Relaxed structures: Pnma Nb2C(100) on P3121 Se(10-10)

4 cells of Nb2C(100) on 3 of Se(10-10), with [001] along [0001]; the film is strained by +4.7% and +1.4% in the plane and −2.5% along its normal. The learned potential PET-MAD placed the film on the substrate, for up to three pairs of terminations. DFT then relaxed up to 6 Å on each side of the interface, with the rest of the substrate held and the rest of the film rigid, and the same atoms of each slab alone.

The interface (24 C, 48 Nb and 54 Se atoms), relaxed in r2SCAN+rVV10:
126
Lattice="0 5.0312 0 -12.9359 0 0 0 0 50.4" pbc="T T F"
Se -10.334 4.926 6.806
Se -6.022 4.926 6.806
Se -1.71 4.926 6.806
Se -11.751 1.598 7.585
Se -7.439 1.598 7.585
Se -3.127 1.598 7.585
Se -10.316 3.26 8.501
Se -6.005 3.26 8.501
Se -1.692 3.26 8.501
Se -12.48 5.018 10.686
Se -8.168 5.018 10.686
Se -3.856 5.018 10.686
Se -9.606 1.677 11.53
Se -5.294 1.677 11.53
Se -0.982 1.677 11.53
Se -12.445 3.354 12.381
Se -8.133 3.354 12.381
Se -3.821 3.354 12.381
Se -10.289 0 14.414
Se -5.977 0 14.414
Se -1.665 0 14.414
Se -11.762 1.677 15.265
Se -7.45 1.677 15.265
Se -3.138 1.677 15.265
Se -10.289 3.354 16.115
Se -5.977 3.354 16.115
Se -1.665 3.354 16.115
Se -12.445 0 18.148
Se -8.133 0 18.148
Se -3.821 0 18.148
Se -9.606 1.677 18.999
Se -5.294 1.677 18.999
Se -0.982 1.677 18.999
Se -12.445 3.354 19.85
Se -8.133 3.354 19.85
Se -3.821 3.354 19.85
Se -10.289 0 21.882
Se -5.977 0 21.882
Se -1.665 0 21.882
Se -11.8 1.657 22.689
Se -7.415 1.677 22.801
Se -3.115 1.667 22.797
Se -10.412 3.361 23.571
Se -5.969 3.379 23.601
Se -1.661 3.373 23.574
Se -0.246 2.017 26.091
Se -5.27 1.092 26.226
Se -8.535 4.506 26.345
Se -12.367 4.878 26.549
Se -8.877 1.797 26.624
Se -3.375 4.748 26.646
Nb -10.303 0.347 28.265
Nb -7.064 0.61 28.279
Nb -3.945 1.285 28.542
Se -6.071 3.006 28.546
Nb -0.468 1.19 28.586
Se -2.135 3.117 28.591
Se -11.216 2.73 28.757
C -8.69 0.037 29.669
C -5.392 0.317 29.725
C -2.201 0.428 29.702
C -11.937 0.178 29.788
Nb -3.805 4.152 30.529
Nb -0.622 4.095 30.591
Nb -7.059 4.123 30.686
Nb -10.279 4.09 30.775
Nb -8.665 1.5 31.423
Nb -11.93 1.555 31.436
Nb -5.428 1.591 31.441
Nb -2.204 1.595 31.424
C -3.826 0.381 32.319
C -0.606 0.373 32.346
C -10.283 0.414 32.408
C -7.051 0.406 32.378
Nb -5.414 4.148 33.212
Nb -2.226 4.141 33.206
Nb -11.937 4.152 33.247
Nb -8.656 4.146 33.254
Nb -10.29 1.633 34.18
Nb -7.056 1.633 34.18
Nb -3.822 1.633 34.18
Nb -0.588 1.633 34.18
C -11.908 2.897 35.023
C -8.674 2.897 35.023
C -5.44 2.897 35.023
C -2.206 2.897 35.023
Nb -10.291 4.156 35.878
Nb -7.057 4.156 35.878
Nb -3.823 4.156 35.878
Nb -0.589 4.156 35.878
Nb -11.908 1.699 36.842
Nb -8.674 1.699 36.842
Nb -5.44 1.699 36.842
Nb -2.206 1.699 36.842
C -10.29 2.958 37.697
C -7.056 2.958 37.697
C -3.822 2.958 37.697
C -0.588 2.958 37.697
Nb -11.906 4.226 38.539
Nb -8.672 4.226 38.539
Nb -5.438 4.226 38.539
Nb -2.204 4.226 38.539
Nb -10.29 1.71 39.526
Nb -7.056 1.71 39.526
Nb -3.822 1.71 39.526
Nb -0.588 1.71 39.526
C -11.908 0.455 40.357
C -8.674 0.455 40.357
C -5.44 0.455 40.357
C -2.206 0.455 40.357
Nb -10.29 4.16 41.152
Nb -7.056 4.16 41.152
Nb -3.822 4.16 41.152
Nb -0.588 4.16 41.152
Nb -11.907 1.579 42.206
Nb -8.673 1.579 42.206
Nb -5.439 1.579 42.206
Nb -2.206 1.579 42.206
C -10.289 0.37 43.088
C -7.055 0.37 43.088
C -3.821 0.37 43.088
C -0.587 0.37 43.088
Nb -11.903 4.146 43.61
Nb -8.669 4.146 43.61
Nb -5.435 4.146 43.61
Nb -2.201 4.146 43.61

The strained slab of Pnma Nb2C(100) alone (24 C and 48 Nb atoms), relaxed in r2SCAN+rVV10:
72
Lattice="0 5.0312 0 -12.9359 0 0 0 0 28" pbc="T T F"
Nb -10.298 1.911 6.717
Nb -7.063 1.91 6.717
Nb -3.829 1.91 6.717
Nb -0.596 1.91 6.717
C -11.916 0.647 7.22
C -8.682 0.647 7.22
C -5.448 0.647 7.22
C -2.214 0.646 7.22
Nb -10.3 4.474 8.135
Nb -7.066 4.474 8.135
Nb -3.832 4.474 8.135
Nb -0.598 4.474 8.135
Nb -11.918 1.883 9.162
Nb -8.684 1.883 9.162
Nb -5.45 1.883 9.162
Nb -2.216 1.882 9.162
C -10.301 0.561 9.987
C -7.067 0.561 9.987
C -3.833 0.561 9.987
C -0.599 0.561 9.987
Nb -11.918 4.335 10.833
Nb -8.684 4.335 10.833
Nb -5.45 4.335 10.833
Nb -2.216 4.335 10.833
Nb -10.301 1.817 11.821
Nb -7.067 1.817 11.821
Nb -3.833 1.817 11.821
Nb -0.599 1.817 11.821
C -11.919 3.081 12.663
C -8.685 3.081 12.663
C -5.451 3.081 12.663
C -2.217 3.081 12.663
Nb -10.302 4.341 13.518
Nb -7.068 4.341 13.518
Nb -3.834 4.341 13.518
Nb -0.6 4.341 13.518
Nb -11.919 1.883 14.482
Nb -8.685 1.883 14.482
Nb -5.451 1.883 14.482
Nb -2.217 1.883 14.482
C -10.301 3.143 15.338
C -7.067 3.143 15.338
C -3.833 3.143 15.338
C -0.599 3.143 15.338
Nb -11.917 4.41 16.18
Nb -8.683 4.41 16.18
Nb -5.449 4.41 16.18
Nb -2.216 4.41 16.18
Nb -10.301 1.894 17.166
Nb -7.067 1.894 17.166
Nb -3.833 1.894 17.166
Nb -0.599 1.894 17.166
C -11.919 0.639 17.997
C -8.685 0.639 17.997
C -5.451 0.639 17.997
C -2.217 0.639 17.997
Nb -10.301 4.344 18.792
Nb -7.067 4.344 18.792
Nb -3.833 4.344 18.792
Nb -0.599 4.344 18.792
Nb -11.918 1.763 19.847
Nb -8.684 1.763 19.847
Nb -5.45 1.763 19.847
Nb -2.217 1.763 19.847
C -10.3 0.554 20.729
C -7.066 0.554 20.729
C -3.832 0.554 20.729
C -0.599 0.554 20.729
Nb -11.914 4.33 21.251
Nb -8.68 4.33 21.251
Nb -5.446 4.33 21.251
Nb -2.212 4.33 21.251

The interface (24 C, 48 Nb and 54 Se atoms), relaxed in r2SCAN+rVV10:
126
Lattice="0 5.0312 0 -12.9359 0 0 0 0 50.4" pbc="T T F"
Se -10.334 4.926 6.838
Se -6.022 4.926 6.838
Se -1.71 4.926 6.838
Se -11.751 1.598 7.617
Se -7.439 1.598 7.617
Se -3.127 1.598 7.617
Se -10.316 3.26 8.533
Se -6.005 3.26 8.533
Se -1.692 3.26 8.533
Se -12.48 5.018 10.717
Se -8.168 5.018 10.717
Se -3.856 5.018 10.717
Se -9.606 1.677 11.562
Se -5.294 1.677 11.562
Se -0.982 1.677 11.562
Se -12.445 3.354 12.413
Se -8.133 3.354 12.413
Se -3.821 3.354 12.413
Se -10.289 0 14.445
Se -5.977 0 14.445
Se -1.665 0 14.445
Se -11.762 1.677 15.296
Se -7.45 1.677 15.296
Se -3.138 1.677 15.296
Se -10.289 3.354 16.147
Se -5.977 3.354 16.147
Se -1.665 3.354 16.147
Se -12.445 0 18.18
Se -8.133 0 18.18
Se -3.821 0 18.18
Se -9.606 1.677 19.03
Se -5.294 1.677 19.03
Se -0.982 1.677 19.03
Se -12.445 3.354 19.881
Se -8.133 3.354 19.881
Se -3.821 3.354 19.881
Se -10.289 0 21.914
Se -5.977 0 21.914
Se -1.665 0 21.914
Se -7.483 1.666 22.734
Se -11.746 1.677 22.766
Se -3.134 1.67 22.785
Se -10.295 3.347 23.611
Se -6.094 3.381 23.605
Se -1.717 3.381 23.625
Se -9.509 0.694 26.035
Se -12.565 4.884 26.1
Se -4.14 2.572 26.374
Se -0.431 2.011 26.565
Se -7.758 2.213 26.56
Se -4.17 0.233 26.722
Nb -5.801 1.588 28.315
Nb -2.515 1.604 28.293
Se -10.521 3.841 28.336
Nb -9.015 0.917 28.552
Nb -12.352 0.73 28.668
Se -1.645 4.208 28.702
Se -6.778 4.264 28.693
C -4.165 2.057 29.644
C -10.694 1.669 29.677
C -0.848 1.827 29.805
C -7.497 1.867 29.811
Nb -12.193 3.173 30.401
Nb -9.083 3.174 30.436
Nb -5.794 2.949 30.738
Nb -2.54 2.915 30.756
Nb -7.433 0.516 31.434
Nb -0.914 0.506 31.474
Nb -10.645 0.596 31.504
Nb -4.17 0.583 31.467
C -12.238 4.33 32.343
C -9.044 4.348 32.347
C -5.77 4.384 32.373
C -2.568 4.376 32.373
Nb -10.637 3.1 33.184
Nb -7.448 3.097 33.229
Nb -4.17 3.086 33.247
Nb -0.886 3.089 33.239
Nb -12.258 0.538 34.174
Nb -9.024 0.538 34.174
Nb -5.79 0.538 34.174
Nb -2.556 0.538 34.174
C -10.64 4.31 35.029
C -7.406 4.31 35.029
C -4.172 4.31 35.029
C -0.938 4.31 35.029
Nb -12.256 3.043 35.871
Nb -9.023 3.043 35.871
Nb -5.788 3.043 35.871
Nb -2.554 3.043 35.871
Nb -10.64 0.527 36.854
Nb -7.406 0.527 36.854
Nb -4.172 0.527 36.854
Nb -0.938 0.527 36.854
C -12.258 1.794 37.696
C -9.024 1.794 37.696
C -5.79 1.794 37.696
C -2.556 1.794 37.696
Nb -10.641 3.054 38.551
Nb -7.407 3.054 38.551
Nb -4.173 3.054 38.551
Nb -0.939 3.054 38.551
Nb -12.257 0.59 39.533
Nb -9.023 0.59 39.533
Nb -5.789 0.59 39.533
Nb -2.555 0.59 39.533
C -10.639 1.828 40.351
C -7.406 1.828 40.351
C -4.172 1.828 40.351
C -0.938 1.828 40.351
Nb -12.255 3.119 41.162
Nb -9.021 3.119 41.162
Nb -5.787 3.119 41.162
Nb -2.553 3.119 41.162
Nb -10.636 0.679 42.232
Nb -7.402 0.679 42.232
Nb -4.168 0.679 42.232
Nb -0.934 0.679 42.232
C -12.253 4.419 43.081
C -9.019 4.419 43.081
C -5.785 4.419 43.081
C -2.551 4.419 43.081
Nb -10.637 3.185 43.618
Nb -7.403 3.185 43.618
Nb -4.169 3.185 43.618
Nb -0.935 3.185 43.618

The strained slab of Pnma Nb2C(100) alone (24 C and 48 Nb atoms), relaxed in r2SCAN+rVV10:
72
Lattice="0 5.0312 0 -12.9359 0 0 0 0 28" pbc="T T F"
Nb -12.25 0.641 6.727
Nb -9.015 0.641 6.727
Nb -5.781 0.642 6.727
Nb -2.548 0.642 6.726
C -10.633 1.9 7.255
C -7.399 1.901 7.255
C -4.165 1.901 7.255
C -0.931 1.901 7.255
Nb -12.251 3.141 8.122
Nb -9.017 3.141 8.122
Nb -5.783 3.142 8.122
Nb -2.549 3.142 8.121
Nb -10.635 0.599 9.179
Nb -7.401 0.599 9.179
Nb -4.167 0.599 9.179
Nb -0.933 0.599 9.179
C -12.252 4.339 9.995
C -9.018 4.339 9.995
C -5.784 4.339 9.995
C -2.55 4.339 9.995
Nb -10.635 3.107 10.85
Nb -7.401 3.107 10.85
Nb -4.167 3.107 10.849
Nb -0.933 3.107 10.85
Nb -12.253 0.532 11.812
Nb -9.019 0.532 11.812
Nb -5.785 0.532 11.812
Nb -2.551 0.532 11.812
C -10.636 4.303 12.667
C -7.401 4.303 12.667
C -4.168 4.303 12.667
C -0.934 4.303 12.667
Nb -12.252 3.036 13.51
Nb -9.018 3.036 13.51
Nb -5.784 3.036 13.51
Nb -2.55 3.036 13.51
Nb -10.636 0.52 14.493
Nb -7.401 0.52 14.493
Nb -4.168 0.52 14.493
Nb -0.934 0.52 14.493
C -12.253 1.788 15.334
C -9.019 1.788 15.334
C -5.785 1.788 15.334
C -2.551 1.788 15.334
Nb -10.636 3.048 16.19
Nb -7.402 3.048 16.19
Nb -4.168 3.048 16.19
Nb -0.934 3.048 16.19
Nb -12.253 0.584 17.172
Nb -9.019 0.584 17.172
Nb -5.785 0.584 17.172
Nb -2.551 0.584 17.172
C -10.635 1.821 17.989
C -7.401 1.821 17.989
C -4.167 1.821 17.989
C -0.933 1.821 17.989
Nb -12.25 3.113 18.8
Nb -9.016 3.113 18.8
Nb -5.782 3.113 18.8
Nb -2.548 3.113 18.8
Nb -10.632 0.672 19.871
Nb -7.398 0.672 19.871
Nb -4.164 0.672 19.871
Nb -0.93 0.672 19.871
C -12.248 4.412 20.719
C -9.014 4.412 20.719
C -5.78 4.412 20.719
C -2.546 4.412 20.719
Nb -10.632 3.178 21.256
Nb -7.398 3.178 21.256
Nb -4.164 3.178 21.256
Nb -0.93 3.178 21.256
